Relaxed point defects in Y2Al3 (Immm)

Each is one defect in a periodic cell, named by the atoms that it adds and removes. Nearby atoms may have rearranged, and its site needn't be the most stable one. Unless it was free, the lattice is the bulk crystal's, which may come from another functional.

One Y vacancy (Al36Y23, net moment 8.2 μB), relaxed in r2SCAN:
59
Lattice="-9.2823 5.8474 0 -18.5646 0 0 0 0 12.593" pbc="T T T"
Al -9.439 0.05 0
Al -4.701 1.248 0
Al -13.879 1.417 0
Y -20.551 2.924 0
Y -11.129 2.924 0
Y -7.334 2.924 0
Al -13.879 4.43 0
Al -23.266 4.6 0
Al -9.439 5.798 0
Y -11.995 0.016 2.098
Y -15.882 0.063 2.091
Al -18.574 1.596 2.082
Al -9.245 1.589 2.108
Al -13.603 2.924 2.137
Al -4.687 2.924 2.073
Al -18.574 4.251 2.082
Al -9.245 4.259 2.108
Y -15.882 5.785 2.091
Y -11.995 5.831 2.098
Al -18.562 0.012 4.193
Al -13.941 1.342 4.191
Al -4.659 1.327 4.181
Y -20.519 2.924 4.175
Y -11.191 2.924 4.232
Y -7.346 2.924 4.192
Al -23.223 4.521 4.181
Al -13.941 4.506 4.191
Al -18.562 5.836 4.193
Y -16.657 2.924 4.262
Y -15.866 0.003 6.297
Y -2.724 0.015 6.297
Al -18.591 1.592 6.297
Al -9.285 1.582 6.297
Al -13.882 2.924 6.297
Al -4.649 2.924 6.297
Al -18.591 4.255 6.297
Al -9.285 4.265 6.297
Y -21.288 5.832 6.297
Y -15.866 5.844 6.297
Y -16.657 2.924 8.331
Al -18.562 0.012 8.4
Al -13.941 1.342 8.402
Al -4.659 1.327 8.412
Y -20.519 2.924 8.418
Y -11.191 2.924 8.361
Y -7.346 2.924 8.401
Al -23.223 4.521 8.412
Al -13.941 4.506 8.402
Al -18.562 5.836 8.4
Y -11.995 0.016 10.495
Y -15.882 0.063 10.502
Al -18.574 1.596 10.511
Al -9.245 1.589 10.485
Al -13.603 2.924 10.456
Al -4.687 2.924 10.52
Al -18.574 4.251 10.511
Al -9.245 4.259 10.485
Y -15.882 5.785 10.502
Y -11.995 5.831 10.495

One Al vacancy (Al35Y24, net moment 10.3 μB), relaxed in r2SCAN:
59
Lattice="-9.2823 5.8474 0 -18.5646 0 0 0 0 12.593" pbc="T T T"
Al 0 0 0.024
Al -13.94 1.336 0.015
Al -4.624 1.336 0.015
Y -11.223 2.929 0.01
Y -7.342 2.929 0.01
Al -23.21 4.524 0.009
Al -13.919 4.524 0.009
Al -18.565 5.836 0.012
Y -15.899 0.021 2.099
Y -2.665 0.021 2.099
Al -9.282 1.591 2.099
Al -23.159 2.932 2.099
Al -13.97 2.932 2.099
Al -18.565 4.163 2.099
Al -9.282 4.256 2.099
Y -21.256 5.812 2.099
Y -15.874 5.812 2.099
Al 0 0 4.174
Al -13.94 1.336 4.183
Al -4.624 1.336 4.183
Y -20.488 2.946 4.248
Y -16.641 2.946 4.248
Y -11.223 2.929 4.188
Y -7.342 2.929 4.188
Al -23.21 4.524 4.189
Al -13.919 4.524 4.189
Al -18.565 5.836 4.185
Y -15.867 0.004 6.276
Y -11.996 0.01 6.289
Y -6.568 0.01 6.289
Y -2.697 0.004 6.276
Al -18.565 1.582 6.294
Al -9.282 1.599 6.282
Al -23.202 2.929 6.293
Al -13.927 2.929 6.293
Al -18.565 4.264 6.305
Al -9.282 4.258 6.275
Al -9.282 0.03 8.395
Al -13.927 1.332 8.395
Al -4.638 1.332 8.395
Y -20.498 2.925 8.395
Y -16.631 2.925 8.395
Y -11.208 2.929 8.395
Y -7.356 2.929 8.395
Al -23.214 4.523 8.395
Al -13.915 4.523 8.395
Al -9.282 5.817 8.395
Y -15.867 0.004 10.515
Y -11.996 0.01 10.502
Y -6.568 0.01 10.502
Y -2.697 0.004 10.515
Al -18.565 1.582 10.497
Al -9.282 1.599 10.509
Al -23.202 2.929 10.498
Al -13.927 2.929 10.498
Al -18.565 4.264 10.485
Al -9.282 4.258 10.515
Y -20.488 2.946 12.543
Y -16.641 2.946 12.543
